Relaxed surfaces of Y2Zn3 (Cmcm)

Miller indices refer to the conventional cell with roughly a = 3.6 Å, b = 26.8 Å, c = 4.5 Å. A slab's termination, or an adsorbate's site, needn't be the most stable one. Unless it was free, the lattice is the bulk crystal's, which may come from another functional.

A (010) slab (4 Y and 6 Zn atoms), relaxed in r2SCAN+rVV10:
10
Lattice="3.6379 0 0 0 4.3727 0 0 0 26.3355" pbc="T T F"
Y 0 3.279 7.736
Zn 1.819 1.093 8.679
Zn 1.819 3.279 10.054
Y 0 1.093 11.258
Zn 1.819 3.279 12.552
Zn 1.819 1.093 13.784
Y 0 3.279 15.078
Zn 1.819 1.093 16.281
Zn 1.819 3.279 17.656
Y 0 1.093 18.6
